Relaxed crystal structures

AgHg2BSe4 (I-42m), relaxed in r2SCAN+rVV10:
{"group": "I-42m", "cell": {"a": 5.916, "c": 10.857}, "sites": [["B", "2a", 0, 0, 0], ["Ag", "2b", 0, 0, 0.5], ["Hg", "4d", 0, 0.5, 0.25], ["Se", "8i", 0.2082, 0.2082, 0.1033]]}

AgHg2AlSe4 (I-42m), relaxed in r2SCAN+rVV10:
{"group": "I-42m", "cell": {"a": 6.065, "c": 11.549}, "sites": [["Ag", "2a", 0, 0, 0], ["Hg", "4d", 0, 0.5, 0.25], ["Al", "2b", 0, 0, 0.5], ["Se", "8i", 0.233, 0.233, 0.3857]]}
